Relaxed surfaces of TiCrB2O6 (R-3)

Miller indices refer to the conventional cell with roughly a = 4.6 Å, c = 14.6 Å. A slab's termination, or an adsorbate's site, needn't be the most stable one. Unless it was free, the lattice is the bulk crystal's, which may come from another functional.

A (01-12) slab with H2O added as an adsorbate (12 B, 6 Cr, 2 H, 37 O and 6 Ti atoms), relaxed in r2SCAN+U with the first 16 atoms held:
63
Lattice="7.2055 0 0 -1.3329 7.1441 0 0 0 27.3808" pbc="T T F"
O 6.425 2.155 7.385
O 2.153 5.73 7.385
B 5.582 1.139 7.702
B 1.312 4.712 7.703
O 1.66 3.371 7.874
O 4.595 6.942 7.873
O 4.276 1.367 8.081
O 0.006 4.937 8.082
Ti -0.067 3.057 8.829
Cr 3.527 3.135 8.817
Ti 2.868 6.63 8.828
Cr -0.744 6.705 8.817
O 2.5 0.092 9.599
O 5.437 3.663 9.6
O -0.176 1.238 9.689
O 2.76 4.812 9.689
O 0.991 3.474 10.634
O 3.931 7.045 10.635
B 2.495 0.987 10.688
B 6.135 0.972 10.718
O 3.398 1.995 10.725
B 1.866 4.543 10.717
B 5.426 4.553 10.686
O -0.89 5.569 10.715
O 1.573 0.824 11.695
O 4.514 4.381 11.705
O 6.124 1.843 11.768
O 1.857 5.411 11.765
Cr 0.679 2.465 12.437
Ti -0.004 6.034 12.441
Cr 3.612 6.041 12.434
Ti 4.282 2.463 12.458
O 2.433 3.11 13.106
O 5.35 6.679 13.111
O 4.043 0.536 13.165
O -0.252 4.09 13.184
O 0.907 6.476 14.141
B 3.104 0.376 14.162
B 6.681 0.416 14.154
O 0.367 1.468 14.221
B 6.089 3.934 14.235
B 2.432 3.984 14.154
O 3.325 5.038 14.229
O 5.222 2.878 14.274
O 5.795 0.171 15.192
O 3.043 1.296 15.196
O 1.54 3.74 15.186
O 6.075 4.872 15.277
Ti 1.418 1.914 16.019
Ti 4.384 5.511 16.025
Cr 5.001 1.914 16.054
Cr 0.785 5.405 16.068
O 4.284 3.668 16.762
O 1.428 0 16.85
O -0.199 1.585 17.013
O 2.632 5.217 17.028
B 0.119 0.247 17.198
B 2.983 3.866 17.173
O 2.187 2.826 17.509
O 5.117 6.387 17.496
O 4.365 1.069 17.855
H 4.535 0.134 18.044
H 3.433 1.275 18.037

A (01-12) slab with H2O added as an adsorbate (12 B, 6 Cr, 2 H, 37 O and 6 Ti atoms), relaxed in r2SCAN+U with the first 16 atoms held:
63
Lattice="7.2055 0 0 -1.3329 7.1441 0 0 0 27.3808" pbc="T T F"
O 6.425 2.155 7.385
O 2.153 5.73 7.385
B 5.582 1.139 7.702
B 1.312 4.712 7.703
O 1.66 3.371 7.874
O 4.595 6.942 7.873
O 4.276 1.367 8.081
O 0.006 4.937 8.082
Ti -0.067 3.057 8.829
Cr 3.527 3.135 8.817
Ti 2.868 6.63 8.828
Cr -0.744 6.705 8.817
O 2.5 0.092 9.599
O 5.437 3.663 9.6
O -0.176 1.238 9.689
O 2.76 4.812 9.689
O 0.993 3.476 10.64
O 3.931 7.045 10.639
B 2.49 0.99 10.684
B 6.137 0.97 10.72
O 3.389 2 10.715
B 1.869 4.544 10.72
B 5.427 4.56 10.684
O -0.881 5.57 10.715
O 1.571 0.829 11.694
O 4.509 4.395 11.694
O 6.131 1.841 11.768
O 1.862 5.412 11.768
Cr 0.674 2.474 12.437
Ti 4.279 2.469 12.442
Ti 0.009 6.039 12.439
Cr 3.613 6.034 12.445
O 2.424 3.099 13.116
O 5.362 6.659 13.117
O 4.056 0.535 13.178
O -0.221 4.114 13.199
B 3.138 0.374 14.188
B 6.68 0.377 14.169
O 0.349 1.455 14.235
O 5.17 2.94 14.168
B 2.427 3.97 14.167
B 6.063 3.953 14.208
O 3.298 5.035 14.247
O 0.903 6.511 14.158
O 5.79 0.113 15.197
O 1.537 3.7 15.202
O 3.124 1.276 15.264
O 6.054 4.845 15.3
Cr 5.022 1.79 16.049
Ti 1.38 1.858 15.993
Cr 0.77 5.397 16.06
Ti 4.374 5.47 16.099
O 1.363 0.03 16.774
O 4.26 3.548 16.807
O 6.892 1.603 16.956
O 2.624 5.124 17.038
B 2.951 3.77 17.182
B 0.114 0.283 17.395
O 2.106 2.756 17.53
O 5.084 6.378 17.53
H 1.211 1.462 18.884
O 0.644 0.682 19.049
H -0.124 1.004 19.538

A (01-12) slab with H2O added as an adsorbate (12 B, 6 Cr, 2 H, 37 O and 6 Ti atoms), relaxed in r2SCAN+U with the first 16 atoms held:
63
Lattice="7.2055 0 0 -1.3329 7.1441 0 0 0 27.3808" pbc="T T F"
O 6.425 2.155 7.385
O 2.153 5.73 7.385
B 5.582 1.139 7.702
B 1.312 4.712 7.703
O 1.66 3.371 7.874
O 4.595 6.942 7.873
O 4.276 1.367 8.081
O 0.006 4.937 8.082
Ti -0.067 3.057 8.829
Cr 3.527 3.135 8.817
Ti 2.868 6.63 8.828
Cr -0.744 6.705 8.817
O 2.5 0.092 9.599
O 5.437 3.663 9.6
O -0.176 1.238 9.689
O 2.76 4.812 9.689
O 1.001 3.485 10.626
O 3.921 7.042 10.647
B 2.49 0.985 10.68
B 6.129 0.964 10.716
O 3.387 1.995 10.715
B 1.876 4.556 10.72
B 5.419 4.553 10.698
O -0.886 5.562 10.742
O 1.565 0.829 11.685
O 4.498 4.377 11.706
O 6.13 1.845 11.754
O 1.859 5.413 11.776
Cr 0.691 2.498 12.365
Ti 4.269 2.434 12.452
Ti 0.021 6.048 12.465
Cr 3.583 5.997 12.507
O 2.429 3.046 13.141
O -0.16 4.107 13.21
O 5.333 6.605 13.174
O 4.091 0.537 13.321
O 0.263 1.465 14.095
O 5.18 2.977 14.139
B 6.641 0.324 14.199
B 6.073 3.991 14.18
O 0.85 6.58 14.173
B 3.132 0.39 14.326
B 2.489 3.849 14.26
O 3.268 4.997 14.279
H 0.11 2.113 14.801
O 6.092 4.882 15.249
O 5.924 0.146 15.349
O 1.72 3.477 15.352
O 3.171 1.196 15.473
Cr 5.016 1.867 16.024
Cr 0.886 5.207 16.021
Ti 4.506 5.476 16.187
O -0.295 2.473 16.559
Ti 1.587 1.735 16.736
O 4.348 3.598 16.796
O 0.206 6.882 16.821
O 2.725 5.188 17.06
B 3.093 3.87 17.288
H 6.75 2.406 17.52
O 5.33 6.093 17.689
B -0.849 7.002 17.718
O 2.374 2.887 17.89
O 0.563 1.055 18.322

A (01-12) slab with H2O added as an adsorbate (12 B, 6 Cr, 2 H, 37 O and 6 Ti atoms), relaxed in r2SCAN+U with the first 16 atoms held:
63
Lattice="7.2055 0 0 -1.3329 7.1441 0 0 0 27.3808" pbc="T T F"
O 6.425 2.155 7.385
O 2.153 5.73 7.385
B 5.582 1.139 7.702
B 1.312 4.712 7.703
O 1.66 3.371 7.874
O 4.595 6.942 7.873
O 4.276 1.367 8.081
O 0.006 4.937 8.082
Ti -0.067 3.057 8.829
Cr 3.527 3.135 8.817
Ti 2.868 6.63 8.828
Cr -0.744 6.705 8.817
O 2.5 0.092 9.599
O 5.437 3.663 9.6
O -0.176 1.238 9.689
O 2.76 4.812 9.689
O 0.99 3.475 10.632
O 3.929 7.046 10.633
B 2.495 0.988 10.687
B 6.133 0.973 10.716
O 3.396 1.997 10.723
B 1.864 4.544 10.716
B 5.426 4.553 10.686
O -0.892 5.571 10.715
O 1.572 0.825 11.692
O 4.512 4.382 11.702
O 6.123 1.846 11.765
O 1.856 5.413 11.762
Cr 0.677 2.466 12.434
Ti -0.004 6.035 12.44
Cr 3.611 6.041 12.432
Ti 4.281 2.464 12.456
O 2.43 3.108 13.105
O 5.35 6.679 13.108
O 4.045 0.538 13.164
O -0.251 4.09 13.18
B 2.431 3.985 14.149
O 0.906 6.483 14.138
B 3.104 0.381 14.16
B 6.679 0.415 14.151
O 0.365 1.47 14.217
B 6.088 3.934 14.23
O 3.322 5.039 14.221
O 5.221 2.878 14.269
O 5.793 0.17 15.188
O 3.044 1.303 15.194
O 1.541 3.742 15.183
O 6.079 4.869 15.272
Ti 1.412 1.916 16.009
Ti 4.389 5.509 16.021
Cr 4.994 1.906 16.054
Cr 0.785 5.411 16.065
O 1.427 0.01 16.844
O 4.281 3.668 16.768
O -0.209 1.586 17.001
O 2.632 5.222 17.028
B 0.117 0.249 17.192
B 2.979 3.871 17.175
O 2.181 2.831 17.504
O 5.125 6.381 17.484
O 4.324 1.059 17.854
H 4.358 0.101 17.984
H 3.415 1.365 18.019

A (01-12) slab with NH3 added as an adsorbate (12 B, 6 Cr, 3 H, 1 N, 36 O and 6 Ti atoms), relaxed in r2SCAN+U with the first 16 atoms held:
64
Lattice="7.2055 0 0 -1.3329 7.1441 0 0 0 27.3808" pbc="T T F"
O 6.425 2.155 7.385
O 2.153 5.73 7.385
B 5.582 1.139 7.702
B 1.312 4.712 7.703
O 1.66 3.371 7.874
O 4.595 6.942 7.873
O 4.276 1.367 8.081
O 0.006 4.937 8.082
Ti -0.067 3.057 8.829
Cr 3.527 3.135 8.817
Ti 2.868 6.63 8.828
Cr -0.744 6.705 8.817
O 2.5 0.092 9.599
O 5.437 3.663 9.6
O -0.176 1.238 9.689
O 2.76 4.812 9.689
O 0.994 3.474 10.638
O 3.929 7.048 10.639
B 2.489 0.988 10.684
B 6.139 0.972 10.72
O 3.386 1.999 10.715
B 1.868 4.542 10.72
B 5.427 4.562 10.684
O -0.881 5.572 10.715
O 1.573 0.823 11.695
O 4.507 4.401 11.693
O 6.131 1.84 11.768
O 1.862 5.412 11.769
Cr 0.675 2.462 12.446
Ti 4.278 2.468 12.438
Ti 0.009 6.04 12.443
Cr 3.611 6.045 12.436
O 2.425 3.089 13.119
O 5.359 6.668 13.115
O 4.049 0.541 13.193
O -0.214 4.107 13.179
B 3.13 0.38 14.204
B 6.693 0.395 14.166
O 0.356 1.463 14.244
O 5.17 2.941 14.157
B 6.074 3.949 14.191
B 2.411 3.951 14.171
O 3.288 5.027 14.239
O 0.903 6.511 14.169
O 5.803 0.124 15.201
O 1.52 3.69 15.197
O 3.122 1.276 15.291
O 6.06 4.847 15.267
Ti 4.305 5.418 16.004
Cr 5.039 1.825 16.051
Ti 1.444 1.904 16.088
Cr 0.755 5.366 16.051
O 4.309 3.598 16.793
O -0.008 7.131 16.803
O 6.888 1.562 17.036
O 2.623 5.178 16.969
B 0.014 0.208 17.173
O 2.151 2.785 17.52
B 3.065 3.864 17.475
O 5.047 6.34 17.525
N 3.499 4.221 19.046
H 4.139 5.016 18.971
H 3.975 3.443 19.491
H 2.692 4.486 19.598

A (01-12) slab with NH3 added as an adsorbate (12 B, 6 Cr, 3 H, 1 N, 36 O and 6 Ti atoms), relaxed in r2SCAN+U with the first 16 atoms held:
64
Lattice="7.2055 0 0 -1.3329 7.1441 0 0 0 27.3808" pbc="T T F"
O 6.425 2.155 7.385
O 2.153 5.73 7.385
B 5.582 1.139 7.702
B 1.312 4.712 7.703
O 1.66 3.371 7.874
O 4.595 6.942 7.873
O 4.276 1.367 8.081
O 0.006 4.937 8.082
Ti -0.067 3.057 8.829
Cr 3.527 3.135 8.817
Ti 2.868 6.63 8.828
Cr -0.744 6.705 8.817
O 2.5 0.092 9.599
O 5.437 3.663 9.6
O -0.176 1.238 9.689
O 2.76 4.812 9.689
O 0.991 3.473 10.628
O 3.931 7.041 10.632
B 2.495 0.985 10.688
B 6.132 0.968 10.714
O 3.396 1.993 10.719
B 1.864 4.545 10.717
B 5.429 4.555 10.687
O -0.887 5.57 10.726
O 1.571 0.816 11.692
O 4.511 4.381 11.701
O 6.121 1.84 11.764
O 1.852 5.408 11.768
Cr 0.676 2.46 12.421
Ti 4.287 2.47 12.449
Cr 3.61 6.035 12.439
Ti -0.008 6.034 12.461
O 2.432 3.082 13.094
O 5.343 6.677 13.138
O 4.048 0.555 13.152
O -0.253 4.07 13.163
B 2.428 3.981 14.122
B 3.139 0.4 14.171
B 6.645 0.432 14.165
O 0.367 1.47 14.219
O 3.303 5.03 14.19
O 0.912 6.537 14.156
O 5.237 2.859 14.301
B 6.118 3.923 14.251
O 5.719 0.24 15.171
O 3.127 1.331 15.234
O 1.539 3.73 15.162
O 6.143 4.839 15.271
Cr 4.915 1.844 16.02
Ti 1.349 1.944 15.986
Cr 0.735 5.397 16.065
Ti 4.355 5.465 16.061
O 1.318 0.104 16.754
O 4.17 3.57 16.783
O 6.832 1.659 16.91
B 0 0.304 17.139
O 2.511 5.18 17.081
B 2.871 3.849 17.182
O 2.032 2.811 17.495
O 5.09 6.445 17.54
N 4.252 0.957 17.797
H 2.753 7.096 17.754
H 3.386 1.423 18.062
H 4.944 1.105 18.522

A (01-12) slab with NH3 added as an adsorbate (12 B, 6 Cr, 3 H, 1 N, 36 O and 6 Ti atoms), relaxed in r2SCAN+U with the first 16 atoms held:
64
Lattice="7.2055 0 0 -1.3329 7.1441 0 0 0 27.3808" pbc="T T F"
O 6.425 2.155 7.385
O 2.153 5.73 7.385
B 5.582 1.139 7.702
B 1.312 4.712 7.703
O 1.66 3.371 7.874
O 4.595 6.942 7.873
O 4.276 1.367 8.081
O 0.006 4.937 8.082
Ti -0.067 3.057 8.829
Cr 3.527 3.135 8.817
Ti 2.868 6.63 8.828
Cr -0.744 6.705 8.817
O 2.5 0.092 9.599
O 5.437 3.663 9.6
O -0.176 1.238 9.689
O 2.76 4.812 9.689
O 0.987 3.474 10.629
O 3.932 7.042 10.626
B 2.493 0.989 10.687
B 6.132 0.973 10.714
O 3.394 1.998 10.72
B 1.861 4.541 10.714
B 5.43 4.549 10.688
O -0.887 5.565 10.726
O 1.571 0.823 11.692
O 4.511 4.372 11.7
O 6.118 1.844 11.763
O 1.854 5.404 11.768
Cr 0.675 2.458 12.442
Cr 3.613 6.035 12.415
Ti 4.278 2.464 12.457
Ti -0.001 6.039 12.453
O 4.059 0.539 13.128
O 2.43 3.098 13.128
O 5.344 6.658 13.108
O -0.273 4.085 13.19
B 6.662 0.424 14.126
O 0.916 6.538 14.149
B 3.157 0.404 14.166
O 0.346 1.46 14.185
B 2.417 4.004 14.154
O 3.343 5.041 14.202
O 5.247 2.834 14.317
B 6.097 3.906 14.258
O 5.745 0.176 15.157
O 3.186 1.304 15.219
O 1.516 3.834 15.17
O 6.061 4.855 15.291
Cr 4.924 1.811 16.035
Ti 1.358 1.966 16.039
Ti 4.361 5.474 15.99
Cr 0.753 5.473 16.059
O 4.207 3.595 16.721
O 1.298 0.081 16.839
O 6.749 1.615 16.961
O 2.641 5.248 17.001
B -0.024 0.296 17.145
B 2.914 3.879 17.174
O 5.044 6.377 17.45
O 2.063 2.935 17.58
N 4.217 0.992 17.822
H 2.738 7.128 17.816
H 3.338 1.46 18.047
H 4.894 1.197 18.547

A (01-12) slab (12 B, 6 Cr, 36 O and 6 Ti atoms), relaxed in r2SCAN+U with the first 16 atoms held:
60
Lattice="7.2055 0 0 -1.3329 7.1441 0 0 0 27.3808" pbc="T T F"
O 6.425 2.155 7.385
O 2.153 5.73 7.385
B 5.582 1.139 7.702
B 1.312 4.712 7.703
O 1.66 3.371 7.874
O 4.595 6.942 7.873
O 4.276 1.367 8.081
O 0.006 4.937 8.082
Ti -0.067 3.057 8.829
Cr 3.527 3.135 8.817
Ti 2.868 6.63 8.828
Cr -0.744 6.705 8.817
O 2.5 0.092 9.599
O 5.437 3.663 9.6
O -0.176 1.238 9.689
O 2.76 4.812 9.689
O 0.993 3.475 10.638
O 3.929 7.047 10.638
B 2.49 0.989 10.683
B 6.138 0.972 10.719
O 3.388 2 10.714
B 1.868 4.544 10.719
B 5.427 4.561 10.683
O -0.882 5.572 10.714
O 1.572 0.827 11.693
O 4.508 4.399 11.693
O 6.131 1.842 11.767
O 1.862 5.414 11.767
Cr 0.675 2.469 12.439
Ti 4.278 2.468 12.44
Ti 0.009 6.04 12.44
Cr 3.612 6.041 12.439
O 2.425 3.095 13.112
O 5.362 6.668 13.111
O 4.048 0.538 13.185
O -0.221 4.11 13.185
B 3.13 0.376 14.196
B 6.688 0.393 14.16
O 0.358 1.462 14.24
O 5.169 2.937 14.164
B 6.067 3.947 14.196
B 2.419 3.965 14.159
O 3.294 5.034 14.24
O 0.899 6.509 14.164
O 5.797 0.126 15.19
O 1.528 3.699 15.19
O 3.12 1.273 15.279
O 6.057 4.845 15.278
Ti 1.417 1.879 16.048
Ti 4.355 5.451 16.047
Cr 5.032 1.803 16.064
Cr 0.764 5.377 16.063
O 4.285 3.571 16.802
O 0.017 7.143 16.802
O 6.899 1.563 17.006
O 2.63 5.136 17.006
B 0.043 0.222 17.177
B 2.978 3.795 17.177
O 2.136 2.777 17.49
O 5.074 6.348 17.489
